Relaxed crystal structures

Cu5V2O10 (P-1), relaxed in r2SCAN+U:
{"group": "P-1", "cell": {"a": 5.121, "b": 6.273, "c": 6.346, "alpha": 101.24, "beta": 97.41, "gamma": 94.58}, "sites": [["Cu", "1a", 0, 0, 0], ["Cu", "2i", 0.1335, 0.6725, 0.2224], ["Cu", "2i", 0.269, 0.1168, 0.5641], ["V", "2i", 0.4061, 0.6624, 0.7691], ["O", "2i", 0.0067, 0.949, 0.2826], ["O", "2i", 0.1949, 0.4294, 0.6642], ["O", "2i", 0.2872, 0.4041, 0.1573], ["O", "2i", 0.2913, 0.8053, 0.994], ["O", "2i", 0.4207, 0.8134, 0.5645]]}
